Relaxed structures from a DFT study of C at the coincidence interface of Mo(110) with O-terminated α-quartz SiO2(0001)

They can include metastable forms and reference structures, such as a clean host or a free molecule. Learned potentials proposed many of the starting structures, and made any amorphous part.

A slab (CMo101O72Si30, net moment 3.5 μB), relaxed in r2SCAN with the first 35 atoms held:
204
Lattice="-5.4572 7.7176 0 -11.8239 -5.1451 0 0 0 35.64" pbc="T T F"
Si -12.531 -2.792 15.338
Si -7.523 -2.19 15.453
Si -14.877 1.474 15.468
Si -10.098 1.715 15.466
Si -5.642 1.717 15.479
Si -8.305 5.784 15.452
O -11.284 -2.181 16.149
O -13.486 1.748 16.289
O -7.02 1.66 16.337
O -9.639 5.588 16.342
O -8.462 -3.113 16.423
O -1.855 1.932 16.425
O -6.837 -1.115 16.478
O -10.925 0.724 16.47
O -9.459 2.805 16.505
O -16.039 1.476 16.639
O -4.506 1.902 16.625
O -7.241 6.363 16.605
Mo -7.851 2.904 17.947
Mo -13.236 3.101 17.922
Mo -7.103 0.399 17.982
Mo -1.542 0.508 18.017
Mo -12.432 0.595 17.952
Mo -11.426 -2.147 18.101
Mo -5.852 -2.061 18.081
Mo -5.995 5.548 18.121
Mo -8.857 -2.112 18.238
Mo -9.684 0.322 18.194
Mo -16.141 3.01 18.227
Mo -5.123 3.145 18.238
Mo -2.332 3.076 18.17
Mo -10.656 3.222 18.189
Mo -8.697 5.745 18.187
Mo -15.092 0.411 18.263
Mo -4.177 0.569 18.258
O -3.886 0.284 6.49
O -6.856 4.26 6.542
O -13.826 -0.557 6.608
O -9.395 -0.78 6.689
O -11.233 -4.001 6.815
O -12.021 2.918 6.926
O -3.335 3.761 7.006
O -8.006 1.278 7.311
O -9.921 -3.286 7.418
O -9.957 5.658 7.543
O -5.91 -2.206 7.767
Si -3.975 -0.499 7.882
Si -8.971 0.091 7.988
O -8.261 2.534 7.989
Si -6.902 3.516 7.963
Si -13.983 -1.161 8.094
Si -11.826 3.932 8.133
Si -10.668 -4.451 8.262
O -5.564 2.691 8.345
O -15.461 1.845 8.548
O -2.563 -0.824 8.64
O -13.085 -2.361 8.652
O -10.205 0.741 8.813
O -4.871 0.251 9.015
O -13.185 4.337 8.968
O -8.11 -0.746 9.069
O -10.798 3.301 9.226
O -7.202 4.451 9.261
O -14.232 -0.261 9.403
O -11.472 -4.1 9.624
Si -5.306 1.69 9.577
Si -7.91 5.781 9.808
Si -7.825 -2.076 9.919
Si -15.124 0.99 9.875
Si -10.45 1.89 9.912
Si -12.439 -2.868 10.036
O -9.354 5.406 10.409
O -6.639 1.544 10.457
O -4.19 2.333 10.562
O -4.631 5.59 10.605
O -6.485 -1.936 10.797
O -11.577 -1.732 10.808
O -11.696 1.449 10.848
O -14.292 1.87 10.944
O -9.183 2.038 10.903
O -9.026 -2.294 10.968
O -1.721 1.792 11.105
O -7.071 6.388 11.053
Si -5.056 -2.096 11.479
Si -7.754 1.778 11.565
Si -3.104 2.328 11.739
Si -5.653 6.101 11.74
Si -10.324 -1.902 11.81
Si -12.938 1.744 11.807
O -4.791 -0.74 12.313
O -16.898 2.282 12.416
O -2.978 3.819 12.37
O -7.731 0.446 12.496
O -7.444 3.039 12.533
O -10.476 4.39 12.546
O -12.764 3.137 12.631
O -10.13 -0.535 12.665
O -10.539 -3.063 12.901
O -13.062 0.551 12.897
O -3.479 1.39 12.997
O -5.822 5.044 12.951
Si -13.953 -0.615 13.542
Si -8.801 -0.184 13.513
Si -4.159 0.046 13.539
Si -11.521 3.65 13.52
Si -10.944 -4.451 13.559
Si -6.674 3.886 13.647
O -8.306 -1.535 14.227
O -13.037 -1.718 14.264
O -3.034 -0.809 14.323
O -10.911 2.357 14.257
O -15.161 2.643 14.403
O -5.639 2.991 14.503
O -12.145 -4.181 14.611
O -5.335 0.403 14.608
O -14.885 0.047 14.709
O -8.981 0.842 14.736
O -7.734 4.464 14.744
O -11.863 4.625 14.755
Mo -11.512 1.796 20.229
Mo -8.726 1.767 20.247
Mo -12.396 -3.365 20.337
Mo -9.65 -3.389 20.314
Mo -13.246 -0.81 20.316
Mo -10.59 -0.78 20.332
Mo -7.817 -0.83 20.337
Mo -5.137 -0.785 20.291
Mo -14.174 1.76 20.282
Mo -6.054 1.795 20.29
Mo -3.266 1.77 20.308
Mo -9.644 4.335 20.305
Mo -12.404 4.379 20.341
Mo -6.949 4.357 20.294
Mo -4.184 4.352 20.348
Mo -5.144 6.936 20.293
Mo -2.359 -0.797 20.371
Mo -6.011 -2.093 22.547
Mo -15.108 0.496 22.534
Mo -12.371 0.492 22.546
Mo -9.668 0.498 22.525
Mo -6.939 0.488 22.545
Mo -1.474 0.489 22.549
Mo -16.013 3.052 22.549
Mo -13.278 3.059 22.542
Mo -10.551 3.056 22.537
Mo -7.848 3.057 22.543
Mo -5.117 3.051 22.545
Mo -8.759 5.641 22.539
Mo -11.462 -2.102 22.563
Mo -8.751 -2.073 22.555
Mo -4.213 0.492 22.553
Mo -2.375 3.07 22.557
Mo -6.021 5.621 22.557
Mo -13.294 -0.809 24.749
Mo -12.377 -3.368 24.772
Mo -9.633 -3.38 24.785
Mo -10.553 -0.803 24.789
Mo -7.839 -0.794 24.778
Mo -5.114 -0.794 24.777
Mo -2.378 -0.78 24.778
Mo -14.198 1.773 24.771
Mo -11.463 1.77 24.784
Mo -8.756 1.783 24.785
Mo -6.035 1.784 24.768
Mo -3.296 1.777 24.768
Mo -12.373 4.338 24.78
Mo -9.66 4.347 24.787
Mo -4.2 4.344 24.766
Mo -6.936 4.358 24.76
Mo -5.096 6.928 24.762
Mo -11.468 -2.113 27.02
Mo -8.717 -2.111 27.023
Mo -6.008 -2.069 27.039
Mo -12.409 0.437 26.974
Mo -15.112 0.479 26.977
Mo -6.954 0.499 27.021
Mo -4.222 0.521 27.006
Mo -1.448 0.51 27.013
Mo -13.273 3.033 27.024
Mo -2.37 3.039 27.005
Mo -16.028 3.074 27.011
Mo -7.843 3.073 27.033
Mo -5.127 3.076 26.982
Mo -6.003 5.646 26.99
Mo -8.711 5.696 26.991
Mo -9.674 0.465 27.054
Mo -10.574 3.069 27.061
Mo -9.589 -3.365 29.123
Mo -13.353 -0.871 29.1
Mo -10.521 -0.882 29.096
Mo -5.18 -0.699 29.149
Mo -2.324 -0.713 29.085
Mo -14.275 1.752 29.119
Mo -8.796 1.829 29.137
Mo -3.368 1.775 29.101
Mo -12.345 4.331 29.146
Mo -6.842 4.353 29.141
Mo -4.219 4.364 29.123
Mo -5.07 6.863 29.115
Mo -7.807 -0.783 29.18
Mo -11.699 1.471 29.19
Mo -6.02 1.802 29.166
Mo -9.448 4.664 29.194
C -10.568 3.065 29.532

A slab (CMo101O72Si30, net moment 3.5 μB), relaxed in r2SCAN with the first 35 atoms held:
204
Lattice="-5.4572 7.7176 0 -11.8239 -5.1451 0 0 0 35.64" pbc="T T F"
Si -12.531 -2.792 15.338
Si -7.523 -2.19 15.453
Si -14.877 1.474 15.468
Si -10.098 1.715 15.466
Si -5.642 1.717 15.479
Si -8.305 5.784 15.452
O -11.284 -2.181 16.149
O -13.486 1.748 16.289
O -7.02 1.66 16.337
O -9.639 5.588 16.342
O -8.462 -3.113 16.423
O -1.855 1.932 16.425
O -6.837 -1.115 16.478
O -10.925 0.724 16.47
O -9.459 2.805 16.505
O -16.039 1.476 16.639
O -4.506 1.902 16.625
O -7.241 6.363 16.605
Mo -7.851 2.904 17.947
Mo -13.236 3.101 17.922
Mo -7.103 0.399 17.982
Mo -1.542 0.508 18.017
Mo -12.432 0.595 17.952
Mo -11.426 -2.147 18.101
Mo -5.852 -2.061 18.081
Mo -5.995 5.548 18.121
Mo -8.857 -2.112 18.238
Mo -9.684 0.322 18.194
Mo -16.141 3.01 18.227
Mo -5.123 3.145 18.238
Mo -2.332 3.076 18.17
Mo -10.656 3.222 18.189
Mo -8.697 5.745 18.187
Mo -15.092 0.411 18.263
Mo -4.177 0.569 18.258
O -3.886 0.283 6.49
O -6.857 4.26 6.543
O -13.823 -0.551 6.609
O -9.394 -0.78 6.689
O -11.232 -4.002 6.813
O -12.022 2.919 6.926
O -3.333 3.765 7.003
O -8.005 1.276 7.314
O -9.921 -3.286 7.416
O -9.958 5.659 7.542
O -5.911 -2.205 7.77
Si -3.975 -0.499 7.882
Si -8.971 0.089 7.99
O -8.26 2.533 7.991
Si -6.902 3.516 7.964
Si -13.981 -1.159 8.093
Si -11.826 3.932 8.134
Si -10.668 -4.451 8.261
O -5.564 2.691 8.345
O -15.461 1.845 8.548
O -2.563 -0.824 8.641
O -13.083 -2.358 8.65
O -10.205 0.739 8.816
O -4.871 0.251 9.015
O -13.185 4.335 8.971
O -8.11 -0.749 9.07
O -10.797 3.3 9.226
O -7.202 4.451 9.262
O -14.233 -0.261 9.404
O -11.473 -4.099 9.623
Si -5.307 1.69 9.577
Si -7.911 5.781 9.809
Si -7.825 -2.078 9.921
Si -15.125 0.991 9.876
Si -10.45 1.889 9.912
Si -12.439 -2.867 10.034
O -9.355 5.405 10.41
O -6.641 1.543 10.455
O -4.192 2.333 10.564
O -4.631 5.591 10.606
O -6.485 -1.936 10.799
O -11.576 -1.733 10.808
O -11.696 1.45 10.848
O -14.292 1.871 10.944
O -9.184 2.039 10.905
O -9.025 -2.296 10.97
O -1.722 1.793 11.102
O -7.072 6.388 11.055
Si -5.056 -2.096 11.48
Si -7.754 1.779 11.565
Si -3.104 2.328 11.738
Si -5.654 6.102 11.741
Si -10.323 -1.903 11.811
Si -12.938 1.744 11.807
O -4.791 -0.74 12.313
O -16.898 2.284 12.415
O -2.978 3.819 12.37
O -7.73 0.448 12.497
O -7.441 3.04 12.531
O -10.475 4.391 12.548
O -12.763 3.137 12.631
O -10.128 -0.534 12.664
O -10.54 -3.061 12.904
O -13.062 0.551 12.897
O -3.477 1.39 12.997
O -5.821 5.046 12.953
Si -13.953 -0.615 13.542
Si -8.8 -0.183 13.512
Si -4.158 0.046 13.539
Si -11.521 3.65 13.52
Si -10.945 -4.451 13.559
Si -6.673 3.887 13.648
O -8.305 -1.534 14.227
O -13.036 -1.718 14.264
O -3.034 -0.809 14.324
O -10.912 2.357 14.258
O -15.162 2.643 14.402
O -5.639 2.991 14.503
O -12.146 -4.182 14.612
O -5.335 0.403 14.608
O -14.885 0.047 14.709
O -8.981 0.842 14.735
O -7.734 4.464 14.744
O -11.863 4.624 14.755
Mo -11.517 1.794 20.225
Mo -8.725 1.766 20.242
Mo -12.397 -3.367 20.344
Mo -9.658 -3.391 20.313
Mo -13.251 -0.812 20.32
Mo -10.599 -0.781 20.33
Mo -7.819 -0.831 20.33
Mo -5.13 -0.786 20.288
Mo -14.18 1.758 20.284
Mo -6.046 1.797 20.288
Mo -3.261 1.77 20.311
Mo -9.64 4.336 20.3
Mo -12.41 4.376 20.335
Mo -6.944 4.358 20.296
Mo -5.142 6.934 20.297
Mo -2.351 -0.796 20.372
Mo -4.18 4.354 20.35
Mo -8.766 -2.067 22.543
Mo -6.011 -2.095 22.53
Mo -9.673 0.499 22.509
Mo -6.933 0.483 22.532
Mo -5.106 3.045 22.548
Mo -13.291 3.062 22.534
Mo -10.556 3.054 22.515
Mo -7.838 3.055 22.527
Mo -8.752 5.636 22.537
Mo -11.475 -2.098 22.573
Mo -15.112 0.492 22.556
Mo -12.383 0.494 22.554
Mo -4.199 0.486 22.553
Mo -1.468 0.484 22.561
Mo -16.018 3.052 22.564
Mo -2.373 3.068 22.571
Mo -6.009 5.618 22.571
Mo -7.844 -0.796 24.739
Mo -8.754 1.771 24.74
Mo -6.02 1.768 24.742
Mo -9.65 4.347 24.744
Mo -12.386 4.353 24.731
Mo -12.382 -3.37 24.813
Mo -9.663 -3.379 24.787
Mo -13.305 -0.797 24.798
Mo -10.579 -0.799 24.79
Mo -5.101 -0.799 24.752
Mo -2.362 -0.797 24.795
Mo -14.21 1.768 24.799
Mo -11.476 1.77 24.753
Mo -3.277 1.772 24.788
Mo -4.187 4.346 24.809
Mo -6.929 4.351 24.754
Mo -5.095 6.919 24.806
Mo -8.753 -2.086 27.004
Mo -6.011 -2.069 26.974
Mo -15.112 0.485 27.045
Mo -12.401 0.513 27.036
Mo -9.673 0.479 27
Mo -6.937 0.473 26.978
Mo -4.192 0.487 27.006
Mo -7.839 3.042 26.989
Mo -5.133 3.018 26.961
Mo -13.269 3.1 26.962
Mo -10.565 3.078 26.987
Mo -8.73 5.64 27.006
Mo -6.001 5.607 27.038
Mo -11.509 -2.075 27.055
Mo -1.436 0.476 27.059
Mo -2.359 3.033 27.074
Mo -16.041 3.085 27.071
Mo -9.601 -3.24 29.12
Mo -7.806 -0.765 29.131
Mo -5.142 -0.836 29.135
Mo -2.416 -0.849 29.107
Mo -10.531 -0.744 29.107
Mo -13.328 -0.634 29.112
Mo -3.345 1.648 29.125
Mo -6.06 1.679 29.138
Mo -11.389 1.837 29.135
Mo -8.742 1.777 29.134
Mo -9.66 4.344 29.133
Mo -7.01 4.282 29.137
Mo -12.34 4.439 29.139
Mo -5.071 6.755 29.113
Mo -14.005 2.104 29.175
Mo -4.393 4.021 29.174
C -15.111 0.49 29.555

A slab (CMo100O72Si30, net moment 3.5 μB), relaxed in r2SCAN with the first 35 atoms held:
203
Lattice="-5.4572 7.7176 0 -11.8239 -5.1451 0 0 0 35.64" pbc="T T F"
Si -12.531 -2.792 15.338
Si -7.523 -2.19 15.453
Si -14.877 1.474 15.468
Si -10.098 1.715 15.466
Si -5.642 1.717 15.479
Si -8.305 5.784 15.452
O -11.284 -2.181 16.149
O -13.486 1.748 16.289
O -7.02 1.66 16.337
O -9.639 5.588 16.342
O -8.462 -3.113 16.423
O -1.855 1.932 16.425
O -6.837 -1.115 16.478
O -10.925 0.724 16.47
O -9.459 2.805 16.505
O -16.039 1.476 16.639
O -4.506 1.902 16.625
O -7.241 6.363 16.605
Mo -7.851 2.904 17.947
Mo -13.236 3.101 17.922
Mo -7.103 0.399 17.982
Mo -1.542 0.508 18.017
Mo -12.432 0.595 17.952
Mo -11.426 -2.147 18.101
Mo -5.852 -2.061 18.081
Mo -5.995 5.548 18.121
Mo -8.857 -2.112 18.238
Mo -9.684 0.322 18.194
Mo -16.141 3.01 18.227
Mo -5.123 3.145 18.238
Mo -2.332 3.076 18.17
Mo -10.656 3.222 18.189
Mo -8.697 5.745 18.187
Mo -15.092 0.411 18.263
Mo -4.177 0.569 18.258
O -3.886 0.284 6.49
O -6.859 4.259 6.543
O -13.825 -0.555 6.608
O -9.396 -0.782 6.69
O -11.233 -4.003 6.814
O -12.02 2.918 6.925
O -3.334 3.762 7.005
O -8.007 1.275 7.313
O -9.921 -3.288 7.416
O -9.957 5.657 7.543
O -5.91 -2.206 7.768
Si -3.975 -0.5 7.882
Si -8.973 0.089 7.99
O -8.261 2.531 7.991
Si -6.903 3.515 7.964
Si -13.982 -1.161 8.093
Si -11.825 3.931 8.133
Si -10.669 -4.453 8.261
O -5.565 2.689 8.344
O -15.461 1.844 8.548
O -2.562 -0.826 8.64
O -13.084 -2.361 8.651
O -10.206 0.739 8.815
O -4.87 0.25 9.015
O -13.185 4.335 8.969
O -8.112 -0.749 9.071
O -10.797 3.3 9.225
O -7.203 4.449 9.263
O -14.231 -0.262 9.404
O -11.473 -4.101 9.623
Si -5.306 1.689 9.577
Si -7.91 5.78 9.808
Si -7.825 -2.079 9.92
Si -15.124 0.99 9.875
Si -10.449 1.889 9.912
Si -12.439 -2.868 10.035
O -9.354 5.405 10.41
O -6.638 1.543 10.457
O -4.189 2.333 10.561
O -4.63 5.59 10.606
O -6.485 -1.937 10.797
O -11.575 -1.733 10.807
O -11.695 1.451 10.849
O -14.292 1.87 10.943
O -9.182 2.038 10.904
O -9.025 -2.298 10.97
O -1.72 1.793 11.104
O -7.071 6.387 11.054
Si -5.056 -2.097 11.48
Si -7.753 1.778 11.565
Si -3.104 2.328 11.738
Si -5.653 6.101 11.74
Si -10.323 -1.903 11.81
Si -12.938 1.744 11.807
O -4.792 -0.741 12.314
O -16.898 2.283 12.415
O -2.979 3.819 12.37
O -7.73 0.447 12.497
O -7.443 3.04 12.532
O -10.476 4.389 12.546
O -12.765 3.137 12.632
O -10.128 -0.535 12.663
O -10.541 -3.062 12.903
O -13.062 0.55 12.896
O -3.479 1.389 12.995
O -5.821 5.045 12.952
Si -13.954 -0.615 13.542
Si -8.8 -0.184 13.512
Si -4.159 0.045 13.539
Si -11.521 3.65 13.52
Si -10.945 -4.451 13.559
Si -6.674 3.887 13.648
O -8.306 -1.535 14.227
O -13.037 -1.718 14.264
O -3.034 -0.809 14.324
O -10.913 2.357 14.258
O -15.162 2.643 14.403
O -5.639 2.991 14.503
O -12.146 -4.182 14.612
O -5.335 0.403 14.608
O -14.885 0.048 14.709
O -8.981 0.842 14.735
O -7.734 4.464 14.744
O -11.862 4.625 14.754
Mo -11.514 1.798 20.228
Mo -8.723 1.767 20.245
Mo -12.398 -3.368 20.339
Mo -9.655 -3.39 20.312
Mo -13.248 -0.812 20.315
Mo -10.595 -0.781 20.331
Mo -7.817 -0.83 20.335
Mo -5.132 -0.785 20.293
Mo -14.175 1.759 20.281
Mo -6.049 1.795 20.29
Mo -3.266 1.768 20.312
Mo -9.642 4.339 20.305
Mo -12.406 4.381 20.337
Mo -6.948 4.357 20.295
Mo -4.182 4.351 20.35
Mo -5.145 6.935 20.294
Mo -2.356 -0.796 20.375
Mo -8.76 -2.07 22.545
Mo -6.008 -2.093 22.543
Mo -15.107 0.492 22.537
Mo -12.374 0.493 22.546
Mo -9.67 0.499 22.515
Mo -6.932 0.481 22.542
Mo -5.112 3.046 22.549
Mo -16.016 3.054 22.549
Mo -13.284 3.064 22.533
Mo -10.555 3.056 22.52
Mo -7.848 3.057 22.536
Mo -8.763 5.642 22.548
Mo -11.467 -2.1 22.563
Mo -4.202 0.487 22.562
Mo -1.476 0.488 22.559
Mo -2.367 3.061 22.561
Mo -6.017 5.619 22.562
Mo -6.948 4.349 24.744
Mo -12.384 -3.377 24.8
Mo -9.653 -3.378 24.783
Mo -13.291 -0.811 24.769
Mo -10.565 -0.805 24.786
Mo -7.849 -0.791 24.758
Mo -5.1 -0.797 24.793
Mo -2.373 -0.791 24.819
Mo -14.2 1.772 24.767
Mo -11.47 1.773 24.756
Mo -8.756 1.782 24.759
Mo -6.024 1.777 24.764
Mo -3.288 1.769 24.797
Mo -4.174 4.329 24.763
Mo -12.386 4.351 24.755
Mo -9.657 4.358 24.781
Mo -5.095 6.934 24.76
Mo -5.924 5.573 26.887
Mo -11.506 -2.102 27.039
Mo -8.754 -2.101 27.01
Mo -6.042 -2.066 27.01
Mo -15.076 0.478 26.976
Mo -12.383 0.493 26.999
Mo -9.67 0.481 27.02
Mo -6.946 0.501 27.001
Mo -4.234 0.508 27.042
Mo -2.365 3.036 27.05
Mo -16.048 3.063 27.034
Mo -13.29 3.052 26.996
Mo -10.571 3.1 27.019
Mo -7.84 3.076 27.015
Mo -5.136 3.058 26.975
Mo -1.496 0.417 27.096
Mo -8.707 5.71 27.129
C -7.142 6.485 28.48
Mo -5.136 6.809 29.024
Mo -9.598 -3.358 29.092
Mo -10.569 -0.769 29.088
Mo -7.819 -0.773 29.133
Mo -5.249 -0.835 29.121
Mo -13.294 -0.704 29.112
Mo -14.175 1.746 29.129
Mo -11.473 1.817 29.127
Mo -8.744 1.776 29.138
Mo -3.483 1.876 29.117
Mo -12.441 4.339 29.144
Mo -9.733 4.325 29.12
Mo -4.209 4.328 29.122
Mo -6.964 4.421 29.086
Mo -6.007 1.799 29.151

A slab (CMo101O72Si30, net moment 0.5 μB), relaxed in r2SCAN with the first 35 atoms held:
204
Lattice="-5.4572 7.7176 0 -11.8239 -5.1451 0 0 0 35.64" pbc="T T F"
Si -12.531 -2.792 15.338
Si -7.523 -2.19 15.453
Si -14.877 1.474 15.468
Si -10.098 1.715 15.466
Si -5.642 1.717 15.479
Si -8.305 5.784 15.452
O -11.284 -2.181 16.149
O -13.486 1.748 16.289
O -7.02 1.66 16.337
O -9.639 5.588 16.342
O -8.462 -3.113 16.423
O -1.855 1.932 16.425
O -6.837 -1.115 16.478
O -10.925 0.724 16.47
O -9.459 2.805 16.505
O -16.039 1.476 16.639
O -4.506 1.902 16.625
O -7.241 6.363 16.605
Mo -7.851 2.904 17.947
Mo -13.236 3.101 17.922
Mo -7.103 0.399 17.982
Mo -1.542 0.508 18.017
Mo -12.432 0.595 17.952
Mo -11.426 -2.147 18.101
Mo -5.852 -2.061 18.081
Mo -5.995 5.548 18.121
Mo -8.857 -2.112 18.238
Mo -9.684 0.322 18.194
Mo -16.141 3.01 18.227
Mo -5.123 3.145 18.238
Mo -2.332 3.076 18.17
Mo -10.656 3.222 18.189
Mo -8.697 5.745 18.187
Mo -15.092 0.411 18.263
Mo -4.177 0.569 18.258
O -14.099 0.861 6.035
O -13.35 -0.267 6.24
O -16.247 2.901 6.478
O -9.592 -0.581 6.721
O -14.736 3.399 6.746
O -8.281 4.067 6.854
O -10.514 3.656 7.076
C -9.536 4.582 7.126
O -9.711 5.738 7.358
O -8.286 1.45 7.581
Si -13.288 0.577 7.727
O -12.361 1.906 7.709
Si -10.421 -4.044 7.858
Si -8.985 0.001 8.05
O -10.875 -2.548 8.172
Si -11.65 3.25 8.22
Si -7.446 3.532 8.169
O -5.938 2.933 8.283
O -14.687 0.693 8.559
O -13.337 -2.968 8.732
O -12.495 -0.498 8.658
O -8.434 2.354 8.747
O -12.78 4.328 8.652
O -7.834 -0.874 8.797
O -4.115 1.278 8.979
Si -12.087 -1.97 9.081
O -2.148 -0.367 9.158
O -7.367 4.728 9.222
O -10.01 0.39 9.273
O -15.93 2.87 9.257
Si -2.554 1.167 9.421
Si -5.336 2.148 9.585
O -10.815 3 9.576
Si -7.674 -2.186 9.69
Si -15.309 1.474 9.812
Si -7.94 6.004 9.977
Si -10.322 1.615 10.261
O -9.481 5.701 10.291
O -6.54 1.404 10.404
O -9.032 -2.485 10.528
O -4.675 5.767 10.518
O -11.605 -1.978 10.647
O -6.543 -2 10.823
O -4.638 2.953 10.837
O -14.183 1.815 10.924
O -2.441 1.547 11.002
O -11.604 1.195 11.156
O -9.092 1.932 11.255
O -7.177 6.129 11.398
Si -10.236 -2.064 11.52
Si -5.092 -2.029 11.48
Si -7.557 1.669 11.639
Si -3.447 2.488 11.84
Si -5.62 6.066 11.797
Si -12.911 1.724 11.902
O -4.818 -0.689 12.337
O -9.908 -0.689 12.352
O -16.936 2.314 12.381
O -2.876 3.885 12.39
O -7.166 2.984 12.504
O -10.406 4.436 12.516
O -7.528 0.356 12.594
O -12.7 3.19 12.578
O -10.374 -3.14 12.719
O -5.57 5.01 13.019
O -13.146 0.686 13.116
O -3.77 1.566 13.138
Si -8.774 -0.256 13.429
Si -10.896 -4.428 13.492
Si -11.473 3.706 13.494
Si -13.959 -0.583 13.638
Si -4.23 0.087 13.593
Si -6.558 3.913 13.652
O -13.013 -1.683 14.301
O -8.405 -1.564 14.282
O -10.936 2.437 14.313
O -3.075 -0.738 14.372
O -15.16 2.61 14.365
O -12.096 -4.114 14.534
O -9.092 0.826 14.591
O -5.606 3.05 14.613
O -7.71 4.532 14.636
O -5.424 0.363 14.661
O -11.835 4.729 14.683
O -14.929 -0.003 14.811
Mo -11.514 1.796 20.225
Mo -8.725 1.765 20.245
Mo -12.398 -3.367 20.34
Mo -9.655 -3.39 20.313
Mo -13.25 -0.812 20.318
Mo -10.596 -0.781 20.33
Mo -7.818 -0.831 20.332
Mo -5.131 -0.786 20.291
Mo -14.177 1.759 20.282
Mo -6.05 1.796 20.289
Mo -3.265 1.77 20.311
Mo -9.641 4.336 20.303
Mo -12.406 4.378 20.337
Mo -6.947 4.356 20.296
Mo -4.183 4.353 20.349
Mo -5.144 6.934 20.295
Mo -2.355 -0.797 20.371
Mo -8.76 -2.07 22.546
Mo -6.011 -2.094 22.534
Mo -15.112 0.493 22.544
Mo -12.376 0.493 22.548
Mo -9.671 0.498 22.514
Mo -6.934 0.483 22.537
Mo -5.111 3.047 22.549
Mo -13.286 3.06 22.535
Mo -10.553 3.055 22.523
Mo -7.842 3.055 22.535
Mo -8.756 5.637 22.541
Mo -11.47 -2.101 22.568
Mo -4.206 0.488 22.555
Mo -1.474 0.487 22.556
Mo -16.018 3.053 22.554
Mo -2.374 3.068 22.562
Mo -6.017 5.62 22.565
Mo -12.382 -3.369 24.795
Mo -9.651 -3.38 24.784
Mo -13.297 -0.801 24.773
Mo -10.563 -0.803 24.788
Mo -7.84 -0.796 24.756
Mo -5.105 -0.798 24.77
Mo -2.378 -0.791 24.793
Mo -14.205 1.772 24.778
Mo -11.473 1.769 24.76
Mo -8.748 1.774 24.757
Mo -6.02 1.779 24.761
Mo -3.289 1.774 24.785
Mo -12.387 4.343 24.75
Mo -9.657 4.345 24.762
Mo -4.194 4.344 24.788
Mo -6.932 4.353 24.761
Mo -5.104 6.923 24.781
Mo -11.485 -2.086 27.034
Mo -8.74 -2.1 27.014
Mo -6.022 -2.081 26.999
Mo -15.112 0.486 26.991
Mo -12.391 0.491 27.007
Mo -9.667 0.477 27.019
Mo -6.926 0.487 27.004
Mo -4.207 0.503 27.016
Mo -1.46 0.49 27.039
Mo -7.835 3.049 27.009
Mo -2.358 3.046 27.044
Mo -16.042 3.074 27.04
Mo -13.287 3.05 27
Mo -10.57 3.073 27.007
Mo -5.115 3.072 26.998
Mo -8.736 5.642 27.024
Mo -6.011 5.631 27.011
Mo -9.583 -3.34 29.094
Mo -10.545 -0.769 29.086
Mo -7.797 -0.765 29.13
Mo -5.153 -0.833 29.133
Mo -2.402 -0.822 29.086
Mo -13.318 -0.7 29.107
Mo -3.362 1.75 29.099
Mo -14.166 1.759 29.134
Mo -11.471 1.818 29.134
Mo -8.749 1.771 29.134
Mo -6.004 1.771 29.139
Mo -12.399 4.349 29.139
Mo -6.93 4.301 29.138
Mo -9.655 4.351 29.133
Mo -4.233 4.364 29.136
Mo -5.083 6.822 29.106
